Relaxed structures from a DFT study of one Na atom on free-standing graphene with a six-atom hole (one ring) whose 6 rim atoms each carry one H

They can include metastable forms and reference structures, such as a clean host or a free molecule. Learned potentials proposed many of the starting structures, and made any amorphous part.

A slab (C66H6Na), relaxed in r2SCAN+rVV10:
73
Lattice="14.7285 0 0 -7.3642 12.7552 0 0 0 14" pbc="T T F"
H 7.395 10.948 5.824
H 5.791 11.874 5.829
C 6.156 9.211 6.028
C 4.907 9.932 6.03
C 7.384 9.888 6.026
C 4.879 11.334 6.03
C 6.148 7.8 6.141
C 3.689 9.22 6.142
C 8.605 9.224 6.148
C 11.056 0.742 6.219
H 13.173 0.929 6.231
C 4.92 7.096 6.195
C 7.381 7.099 6.197
C 3.693 7.805 6.195
C 8.61 7.809 6.208
C -4.878 9.941 6.211
C 2.466 9.937 6.2
C -4.841 11.329 6.245
C 2.466 11.356 6.212
H -5.774 11.868 6.217
C 3.693 12.06 6.154
C 3.702 0.741 6.341
C 6.158 0.729 6.314
C 8.603 0.73 6.278
C 4.931 1.441 6.331
C 7.378 1.438 6.302
C 9.825 1.441 6.266
C 12.24 1.467 6.255
C 12.279 2.85 6.309
C 4.928 2.856 6.327
C 7.379 2.856 6.302
C 9.832 2.856 6.292
C -1.201 3.572 6.347
C 3.704 3.567 6.336
C 6.155 3.566 6.304
C 8.603 3.566 6.297
C 11.055 3.567 6.306
C -1.21 4.987 6.334
C 1.245 4.987 6.337
C 3.701 4.982 6.302
C 6.154 4.977 6.272
C 8.607 4.979 6.284
C 11.061 4.983 6.31
C -2.44 5.693 6.315
C 0.017 5.691 6.329
C 2.472 5.691 6.302
C 4.923 5.685 6.259
C 7.379 5.686 6.254
C 9.835 5.69 6.289
C -2.436 7.104 6.302
C 0.018 7.109 6.305
C 2.47 7.101 6.259
C 9.84 7.103 6.265
C -3.662 7.81 6.276
C -1.208 7.814 6.302
C 1.241 7.813 6.273
C -3.656 9.225 6.261
C -1.205 9.229 6.296
C 1.242 9.229 6.256
C -2.435 9.939 6.289
C 0.017 9.939 6.284
C -2.43 11.354 6.302
C 0.018 11.358 6.289
C -3.664 12.054 6.303
C -1.207 12.066 6.308
C 1.239 12.069 6.268
H 1.589 0.929 6.395
C 2.521 1.467 6.376
H 0.018 1.836 6.401
C 0.018 2.912 6.38
C 2.485 2.851 6.368
C 1.235 3.574 6.37
Na 6.111 10.568 8.176

A slab (C66H6Na), relaxed in r2SCAN+rVV10:
73
Lattice="14.7285 0 0 -7.3642 12.7552 0 0 0 14" pbc="T T F"
H 1.545 0.931 5.815
H -5.819 11.822 5.865
C 3.668 0.718 6.029
C 2.47 1.45 6.017
C -4.89 11.301 6.047
C -3.693 12.035 6.043
C 4.895 1.421 6.142
C 2.438 2.839 6.135
C 6.121 0.707 6.197
H -0.028 1.818 6.173
C 4.887 2.837 6.196
C -0.027 2.894 6.216
C 1.194 3.56 6.194
C 3.659 3.551 6.202
C -3.702 9.203 6.231
C 8.555 9.196 6.239
C -4.924 9.919 6.175
C -2.474 9.918 6.216
C -2.466 11.332 6.155
C -1.242 12.046 6.201
C 8.564 0.707 6.293
C 11.017 0.719 6.339
H 13.132 0.911 6.338
C 7.341 1.417 6.256
C 9.789 1.42 6.319
C 12.199 1.449 6.335
C 7.339 2.835 6.269
C 9.791 2.835 6.314
C 12.235 2.83 6.312
C 6.114 3.544 6.254
C 8.562 3.544 6.299
C 11.014 3.549 6.316
C -1.242 3.553 6.277
C -1.252 4.97 6.293
C 1.203 4.971 6.254
C 3.657 4.965 6.263
C 6.112 4.958 6.285
C 8.563 4.956 6.302
C 11.018 4.961 6.311
C -2.481 5.673 6.307
C -0.025 5.676 6.286
C 2.433 5.677 6.274
C 4.883 5.67 6.291
C 7.337 5.662 6.301
C 9.794 5.667 6.305
C -2.48 7.084 6.298
C -0.025 7.092 6.301
C 2.431 7.088 6.305
C 4.882 7.08 6.314
C 7.338 7.08 6.3
C 9.795 7.078 6.287
C -3.706 7.791 6.281
C -1.25 7.796 6.294
C 1.202 7.799 6.307
C 3.656 7.793 6.32
C 6.112 7.785 6.312
C 8.567 7.782 6.278
C -1.248 9.21 6.268
C 1.201 9.21 6.309
C 3.652 9.207 6.334
C 6.121 9.199 6.315
C -0.022 9.92 6.28
C 2.43 9.92 6.327
C 4.873 9.925 6.341
C 7.339 9.858 6.275
H 7.338 10.935 6.261
C -0.021 11.336 6.263
C 2.426 11.334 6.328
C 1.2 12.048 6.297
C 3.655 12.036 6.347
C 4.838 11.308 6.357
H 5.77 11.847 6.364
Na 2.517 0.053 8.185

A slab (C66H6Na), relaxed in r2SCAN+rVV10:
73
Lattice="14.7285 0 0 -7.3642 12.7552 0 0 0 14" pbc="T T F"
H -0.029 1.792 5.814
H 1.567 0.865 5.881
C 2.455 2.81 6.038
C -0.021 2.855 6.003
C 1.207 3.532 6.012
H 13.134 0.875 6.135
C 2.482 1.408 6.067
C -1.243 3.52 6.105
C 3.673 3.523 6.135
C 1.215 4.943 6.106
C 3.668 0.684 6.183
C 11.025 0.69 6.234
C 4.896 1.387 6.222
C 12.202 1.415 6.176
C 4.896 2.806 6.197
C 9.797 2.805 6.244
C 12.239 2.802 6.158
C 6.12 3.515 6.235
C 11.018 3.519 6.213
C -1.248 4.935 6.162
C 3.669 4.939 6.163
C 6.122 4.93 6.236
C 11.024 4.933 6.229
C -2.478 5.641 6.216
C -0.019 5.645 6.152
C 2.442 5.647 6.154
C 4.893 5.642 6.215
C -2.473 7.054 6.243
C -0.017 7.058 6.203
C 2.44 7.059 6.201
C 4.891 7.053 6.24
C -1.244 7.764 6.237
C 1.208 7.767 6.215
C 3.662 7.762 6.234
C 1.207 9.178 6.246
C -3.694 12.002 6.242
C 6.123 0.675 6.262
C 8.569 0.677 6.269
C 7.345 1.386 6.267
C 9.792 1.39 6.251
C 7.346 2.805 6.259
C 8.567 3.515 6.259
C 8.57 4.929 6.261
C 7.344 5.635 6.26
C 9.798 5.64 6.258
C 7.345 7.053 6.274
C 9.802 7.051 6.273
C -3.699 7.76 6.269
C 6.118 7.757 6.27
C 8.572 7.757 6.287
C -3.693 9.176 6.278
C -1.24 9.177 6.26
C 3.658 9.177 6.257
C 6.128 9.17 6.287
C 8.563 9.171 6.3
C 7.344 9.831 6.302
C -4.916 9.893 6.292
C -2.47 9.887 6.272
C -0.017 9.887 6.259
C 2.434 9.888 6.257
C 4.877 9.893 6.277
H 7.343 10.908 6.303
C -4.877 11.276 6.276
C -2.462 11.302 6.264
C -0.015 11.306 6.269
C 2.431 11.302 6.264
C 4.841 11.277 6.279
H -5.81 11.816 6.281
H 5.774 11.815 6.287
C -1.24 12.014 6.267
C 1.204 12.015 6.268
C 3.66 12.002 6.261
Na 1.226 2.229 8.186

A slab (C66H6Na), relaxed in r2SCAN+rVV10:
73
Lattice="14.7285 0 0 -7.3642 12.7552 0 0 0 14" pbc="T T F"
H 0.052 1.822 5.815
H 13.171 0.892 5.884
C 12.29 2.84 6.044
C 0.041 2.884 6.007
C -1.191 3.557 6.022
H 1.611 0.905 6.111
C 12.254 1.436 6.058
C 1.261 3.552 6.107
C 11.068 3.551 6.145
C -1.196 4.971 6.121
C 3.719 0.722 6.224
C 11.074 0.716 6.176
C 2.542 1.445 6.162
C 4.951 1.421 6.245
C 9.842 1.416 6.219
C 2.508 2.835 6.153
C 4.949 2.837 6.241
C 9.848 2.837 6.201
C 3.725 3.549 6.212
C 8.621 3.546 6.241
C 1.267 4.966 6.171
C 3.721 4.966 6.234
C 8.623 4.962 6.246
C 11.074 4.969 6.178
C -2.428 5.675 6.17
C 0.034 5.672 6.166
C 2.493 5.67 6.225
C 9.849 5.672 6.229
C -2.422 7.088 6.216
C 0.033 7.088 6.216
C -3.649 7.791 6.245
C -1.193 7.794 6.227
C 1.259 7.794 6.246
C 3.707 12.028 6.231
C 6.175 0.709 6.262
C 8.621 0.707 6.256
C 7.396 1.415 6.263
C 7.398 2.837 6.26
C 6.175 3.546 6.26
C 6.175 4.962 6.266
C 4.944 5.671 6.263
C 7.396 5.667 6.268
C 2.49 7.085 6.251
C 4.942 7.084 6.279
C 7.397 7.086 6.282
C 9.854 7.085 6.252
C 3.711 7.789 6.274
C 6.169 7.788 6.291
C 8.623 7.79 6.279
C -3.644 9.209 6.262
C -1.191 9.209 6.251
C 1.256 9.206 6.262
C 3.707 9.207 6.278
C 6.18 9.204 6.299
C 8.617 9.205 6.292
C -4.865 9.923 6.282
C -2.42 9.918 6.259
C 0.032 9.916 6.259
C 2.483 9.916 6.269
C 4.927 9.922 6.286
C 7.395 9.865 6.302
H 7.396 10.942 6.298
C -4.824 11.311 6.28
C -2.412 11.334 6.26
C 0.032 11.337 6.263
C 2.477 11.331 6.255
C 4.888 11.306 6.266
H 5.822 11.844 6.266
H -5.756 11.85 6.293
C -3.646 12.033 6.255
C -1.191 12.044 6.262
C 1.253 12.043 6.258
Na -1.181 2.242 8.185

A slab (C66H6Na), relaxed in r2SCAN+rVV10:
73
Lattice="14.7285 0 0 -7.3642 12.7552 0 0 0 14" pbc="T T F"
Na 2.514 0.072 5.814
C 11.023 0.75 7.626
H 13.138 0.941 7.607
C 12.205 1.479 7.619
C 12.242 2.86 7.642
C 11.02 3.579 7.646
C 3.659 9.238 7.641
C 6.128 9.23 7.646
C 4.879 9.955 7.627
H 7.348 10.967 7.648
C 4.844 11.339 7.616
C 2.432 11.364 7.648
H 5.776 11.878 7.619
C 3.661 12.066 7.624
C 8.57 0.737 7.687
C 7.347 1.448 7.731
C 9.795 1.451 7.653
C -0.02 2.924 7.74
C 7.345 2.865 7.716
C 9.797 2.865 7.655
C -1.235 3.582 7.678
C 6.12 3.574 7.736
C 8.568 3.574 7.677
C -1.246 5 7.672
C 1.21 5.001 7.724
C 3.663 4.995 7.725
C 6.119 4.988 7.7
C 8.57 4.987 7.671
C 11.024 4.992 7.653
C -2.475 5.704 7.657
C -0.019 5.706 7.686
C 2.439 5.707 7.711
C 4.89 5.701 7.696
C 7.343 5.693 7.678
C 9.8 5.698 7.664
C -2.474 7.114 7.671
C -0.019 7.122 7.675
C 2.438 7.118 7.677
C 4.888 7.11 7.669
C 7.344 7.11 7.673
C 9.801 7.108 7.682
C -3.7 7.822 7.687
C -1.243 7.827 7.68
C 1.208 7.83 7.673
C 3.662 7.823 7.66
C 6.118 7.816 7.663
C 8.574 7.812 7.692
C -3.696 9.233 7.742
C -1.241 9.241 7.711
C 1.207 9.24 7.671
C 8.562 9.227 7.723
C 7.347 9.889 7.667
C -0.016 9.951 7.702
C 2.436 9.951 7.651
C -0.015 11.367 7.722
C 1.206 12.078 7.684
C 6.127 0.737 7.796
H -0.02 1.847 7.768
C 4.893 2.867 7.799
C 1.2 3.59 7.78
C 3.666 3.581 7.789
C -4.918 9.949 7.801
C -2.468 9.949 7.765
C -2.461 11.363 7.833
C -1.236 12.077 7.788
C 4.901 1.451 7.854
C 2.443 2.869 7.853
C 3.675 0.748 7.97
C 2.476 1.48 7.98
C -4.884 11.33 7.954
C -3.686 12.065 7.957
H 1.551 0.963 8.186
H -5.811 11.846 8.157

A slab (C66H6), relaxed in r2SCAN+rVV10:
72
Lattice="14.7285 0 0 -7.3642 12.7552 0 0 0 14" pbc="T T F"
C 6.159 0.738 6.992
C 8.602 0.738 6.998
C 3.703 0.753 6.984
C 11.058 0.752 7.002
H 1.59 0.939 6.97
H 13.172 0.938 6.996
C 7.381 1.445 6.994
C 2.522 1.477 6.977
C 4.932 1.452 6.988
C 9.829 1.452 6.998
C 12.24 1.476 6.996
H 0.016 1.847 6.97
C 0.017 2.923 6.977
C 2.485 2.862 6.979
C 4.928 2.866 6.989
C 7.381 2.868 6.994
C 9.833 2.866 6.995
C 12.276 2.862 6.99
C -1.201 3.584 6.984
C 1.234 3.584 6.979
C 3.705 3.577 6.986
C 6.158 3.576 6.993
C 8.603 3.576 6.995
C 11.056 3.576 6.992
C -1.21 4.998 6.987
C 1.243 4.998 6.986
C 3.701 4.996 6.991
C 6.157 4.989 6.997
C 8.605 4.989 6.997
C 11.06 4.996 6.993
C -2.442 5.704 6.992
C 0.016 5.702 6.988
C 2.474 5.704 6.991
C 4.924 5.7 6.997
C 7.381 5.693 7
C 9.837 5.7 6.996
C -2.44 7.115 6.994
C 0.016 7.122 6.993
C 2.473 7.115 6.997
C 4.922 7.112 7.004
C 7.381 7.114 7.005
C 9.839 7.112 6.999
C -3.664 7.82 6.998
C -1.208 7.827 6.994
C 1.24 7.827 6.996
C 3.696 7.82 7.004
C 6.154 7.817 7.009
C 8.607 7.818 7.005
C -3.659 9.239 6.999
C -1.206 9.239 6.995
C 1.239 9.239 6.999
C 3.691 9.239 7.009
C 6.163 9.231 7.018
C 8.598 9.231 7.011
C -2.437 9.95 6.995
C 0.016 9.947 6.996
C 2.469 9.95 7.005
C 7.38 9.892 7.021
C -4.879 9.954 7.003
C 4.912 9.954 7.018
H 7.38 10.968 7.03
C -4.843 11.339 6.998
C 4.875 11.339 7.021
C -2.432 11.364 6.993
C 0.016 11.37 6.996
C 2.465 11.364 7.004
H -5.775 11.877 6.999
H 5.807 11.877 7.03
C -3.661 12.063 6.991
C -1.205 12.078 6.993
C 1.238 12.078 6.999
C 3.694 12.063 7.01
